Relaxed crystal structures

ZrB12 (Fm-3m), relaxed in PBEsol:
{"group": "Fm-3m", "cell": {"a": 7.365}, "sites": [["Zr", "4a", 0, 0, 0], ["B", "48i", 0.5, 0.1696, 0.1696]]}
